Relaxed crystal structures

Co3TeO6 (R3), relaxed in r2SCAN:
{"group": "R3", "cell": {"a": 5.182, "c": 13.754}, "sites": [["Te", "3a", 0, 0, 0.163], ["Co", "3a", 0, 0, 0.3722], ["Co", "3a", 0, 0, 0.6531], ["Co", "3a", 0, 0, 0.865], ["O", "9b", 0.2907, -0.0068, 0.2535], ["O", "9b", 0.3388, 0.3076, 0.0928]]}

FeAl3O6 (Pm), relaxed in r2SCAN:
{"group": "Pm", "cell": {"a": 9.13, "b": 2.995, "c": 3.815, "beta": 89.95}, "sites": [["Fe", "1b", 0.496, 0.5, 0], ["Al", "1a", 0.6868, 0, 0.4995], ["Al", "1b", -0.0177, 0.5, 0.2637], ["Al", "1a", 0.1876, 0, 0.7638], ["O", "1a", 0.0247, 0, 0.0415], ["O", "1b", 0.1452, 0.5, 0.5407], ["O", "1a", 0.3497, 0, -0.0158], ["O", "1b", 0.5469, 0.5, 0.497], ["O", "1a", 0.6529, 0, -0.0039], ["O", "1b", 0.8205, 0.5, 0.4875]]}

FeGa3O6 (Pm), relaxed in r2SCAN:
{"group": "Pm", "cell": {"a": 9.388, "b": 3.104, "c": 3.826, "beta": 89.98}, "sites": [["Fe", "1b", 0.493, 0.5, 0], ["Ga", "1a", 0.6857, 0, 0.4996], ["Ga", "1b", -0.0223, 0.5, 0.2384], ["Ga", "1a", 0.1957, 0, 0.7391], ["O", "1a", 0.02, 0, 0.0006], ["O", "1b", 0.1528, 0.5, 0.5004], ["O", "1a", 0.3561, 0, -0.0127], ["O", "1b", 0.5398, 0.5, 0.4973], ["O", "1a", 0.6435, 0, -0.0027], ["O", "1b", 0.8187, 0.5, 0.4945]]}

FeAl3O6 (Cm), relaxed in r2SCAN:
{"group": "Cm", "cell": {"a": 14.488, "b": 2.922, "c": 4.884, "beta": 107.36}, "sites": [["Fe", "2a", 0.425, 0.5, 0.26], ["Al", "2a", 0.2446, 0.5, 0.7058], ["Al", "2a", 0.2393, 0, 0.2202], ["Al", "2a", 0.0391, 0.5, 0.8559], ["O", "2a", -0.0014, 0, -0.0232], ["O", "2a", 0.1683, 0.5, -0.0238], ["O", "2a", 0.3186, 0, 0.973], ["O", "2a", -0.0101, 0.5, 0.4783], ["O", "2a", 0.1823, 0, 0.5028], ["O", "2a", 0.3145, 0.5, 0.4243]]}

FeGa3O6 (Cm), relaxed in r2SCAN:
{"group": "Cm", "cell": {"a": 14.693, "b": 3.026, "c": 5.068, "beta": 107.49}, "sites": [["Fe", "2a", 0.425, 0.5, 0.26], ["Ga", "2a", 0.2472, 0.5, 0.7098], ["Ga", "2a", 0.2378, 0, 0.2178], ["Ga", "2a", 0.0337, 0.5, 0.8454], ["O", "2a", -0.0079, 0, -0.025], ["O", "2a", 0.1664, 0.5, -0.0247], ["O", "2a", 0.3219, 0, 0.978], ["O", "2a", -0.0128, 0.5, 0.4634], ["O", "2a", 0.1812, 0, 0.506], ["O", "2a", 0.318, 0.5, 0.4222]]}

FeSc3O6 (Cm), relaxed in r2SCAN:
{"group": "Cm", "cell": {"a": 14.846, "b": 3.194, "c": 5.434, "beta": 107.57}, "sites": [["Sc", "2a", 0.424, 0.5, 0.255], ["Sc", "2a", 0.2526, 0.5, 0.7196], ["Sc", "2a", 0.228, 0, 0.2169], ["Fe", "2a", 0.0287, 0.5, 0.8315], ["O", "2a", -0.0049, 0, -0.0371], ["O", "2a", 0.1626, 0.5, -0.0302], ["O", "2a", 0.3309, 0, 1.0038], ["O", "2a", -0.0135, 0.5, 0.4721], ["O", "2a", 0.1838, 0, 0.5283], ["O", "2a", 0.3125, 0.5, 0.4148]]}

FeSc3O6 (Amm2), relaxed in r2SCAN:
{"group": "Amm2", "cell": {"a": 3.325, "b": 8.289, "c": 7.933}, "sites": [["Fe", "2a", 0, 0, 0], ["Sc", "2a", 0, 0, 0.3891], ["Sc", "4e", 0.5, 0.1878, 0.6931], ["O", "2a", 0, 0, 0.6549], ["O", "2b", 0.5, 0, 0.8954], ["O", "4d", 0, 0.1606, 0.1635], ["O", "4e", 0.5, 0.1652, 0.4253]]}

Lu3FeO6 (Amm2), relaxed in r2SCAN:
{"group": "Amm2", "cell": {"a": 3.471, "b": 8.673, "c": 8.136}, "sites": [["Fe", "2a", 0, 0, 0], ["Lu", "2a", 0, 0, 0.3859], ["Lu", "4e", 0.5, 0.1886, 0.698], ["O", "2a", 0, 0, 0.663], ["O", "2b", 0.5, 0, 0.9063], ["O", "4d", 0, 0.1574, 0.1572], ["O", "4e", 0.5, 0.1632, 0.424]]}

Lu3FeO6 (Cm), relaxed in r2SCAN:
{"group": "Cm", "cell": {"a": 14.731, "b": 3.381, "c": 5.755, "beta": 108.71}, "sites": [["Lu", "2a", 0.424, 0.5, 0.248], ["Lu", "2a", 0.2456, 0.5, 0.6982], ["Lu", "2a", 0.2122, 0, 0.1862], ["Fe", "2a", 0.0153, 0.5, 0.8152], ["O", "2a", -0.0086, 0, -0.057], ["O", "2a", 0.1503, 0.5, -0.0629], ["O", "2a", 0.3267, 0, -0.0095], ["O", "2a", -0.0195, 0.5, 0.4776], ["O", "2a", 0.1709, 0, 0.5046], ["O", "2a", 0.3021, 0.5, 0.3852]]}

Y3FeO6 (Amm2), relaxed in r2SCAN:
{"group": "Amm2", "cell": {"a": 3.548, "b": 8.871, "c": 8.22}, "sites": [["Fe", "2a", 0, 0, 0], ["Y", "2a", 0, 0, 0.3855], ["Y", "4e", 0.5, 0.1896, 0.699], ["O", "2a", 0, 0, 0.6671], ["O", "2b", 0.5, 0, 0.9121], ["O", "4d", 0, 0.1558, 0.154], ["O", "4e", 0.5, 0.1614, 0.4235]]}

Y3FeO6 (Cmc21), relaxed in r2SCAN:
{"group": "Cmc2_1", "cell": {"a": 8.838, "b": 11.085, "c": 5.428}, "sites": [["Y", "8b", 0.193, 0.1053, 0], ["Y", "4a", 0, 0.3976, -0.0464], ["Fe", "4a", 0, 0.1924, 0.5303], ["O", "8b", 0.1607, 0.4835, 0.227], ["O", "8b", 0.1579, 0.2638, 0.7114], ["O", "4a", 0, 0.2161, 0.1877], ["O", "4a", 0, 0.0393, 0.6863]]}

Y3FeO6 (R3), relaxed in r2SCAN:
{"group": "R3", "cell": {"a": 5.612, "c": 14.614}, "sites": [["Fe", "3a", 0, 0, 0.158], ["Y", "3a", 0, 0, 0.3742], ["Y", "3a", 0, 0, 0.6528], ["Y", "3a", 0, 0, 0.8724], ["O", "9b", 0.2758, -0.013, 0.2573], ["O", "9b", 0.3404, 0.2933, 0.0955]]}
